Sr2SbCl (P4/mmm)

Sr2SbCl was modelled from Ba2SbF (P4/mmm; itself a randomly generated crystal) by replacing Ba by Sr, then replacing F by Cl.

Method
The geometry is from PBEsol (GPAW, 600 eV cutoff) under symmetry constraints. Values from the machine-learned potential SevenNet-l3i5 follow a separate relaxation.

Computing times, on virtual CPUs of a shared server
Method | k-points | One run
PBEsol (GPAW) | 7×7×8 | 1.9 min on 2 CPUs
SevenNet-l3i5 | n/a | under 1 s on 1 CPU
One run is the wall time to compute the 4-atom cell from scratch, at fixed geometry with those k-points, plus any analysis of its bands, orbitals and charges, which differs between methods.

A machine-learned potential finds that this structure, once disturbed, distorts and gains at least 57 meV per atom.

Properties
Property | Method and value
Formation energy (eV/atom) | PBEsol gives −1.545, SevenNet-l3i5 gives −1.599
Volume per atom (Å³) | PBEsol gives 33.52, SevenNet-l3i5 gives 34.74
Bulk modulus (GPa) | SevenNet-l3i5 gives 26
Highest TO phonon at Γ (cm⁻¹) | PBEsol gives 249, SevenNet-l3i5 gives 185

It has no band gap in PBEsol.

Stability
At 0 K, PBEsol finds it unstable, with imaginary vibration at the zone centre (down to 28i cm⁻¹).

Structure
{"space_group": "P4/mmm (No. 123)", "abc_angstrom": [5.618, 5.618, 4.248], "angles": [90, 90, 90], "sites": [["Cl", "1a", 0, 0, 0], ["Sb", "1d", 0.5, 0.5, 0.5], ["Sr", "2f", 0, 0.5, 0]]}

Sr has 2 Cl at 2.81 and 4 Sb at 3.52 Å.